Relaxed crystal structures

Co5Ni (P-62m), relaxed in r2SCAN+rVV10:
{"group": "P-62m", "cell": {"a": 4.273, "c": 3.983}, "sites": [["Co", "2c", "1/3", "2/3", 0], ["Co", "3g", 0.3331, 0, 0.5], ["Ni", "1a", 0, 0, 0]]}

Ni3Cu7 (C2/m), relaxed in r2SCAN+rVV10:
{"group": "C2/m", "cell": {"a": 12.689, "b": 3.541, "c": 4.977, "beta": 101.97}, "sites": [["Ni", "2a", 0, 0, 0], ["Ni", "4i", 0.2008, 0, 0.5985], ["Cu", "2c", 0, 0, 0.5], ["Cu", "4i", 0.1998, 0, 0.1006], ["Cu", "4i", 0.3993, 0, 0.6991], ["Cu", "4i", 0.4, 0, 0.1998]]}

Ni3Cu7 (R-3m), relaxed in r2SCAN+rVV10:
{"group": "R-3m", "cell": {"a": 2.495, "c": 61.234}, "sites": [["Ni", "3a", 0, 0, 0], ["Ni", "6c", 0, 0, 0.3012], ["Cu", "6c", 0, 0, 0.0991], ["Cu", "6c", 0, 0, 0.2004], ["Cu", "6c", 0, 0, 0.3987], ["Cu", "3b", 0, 0, 0.5]]}
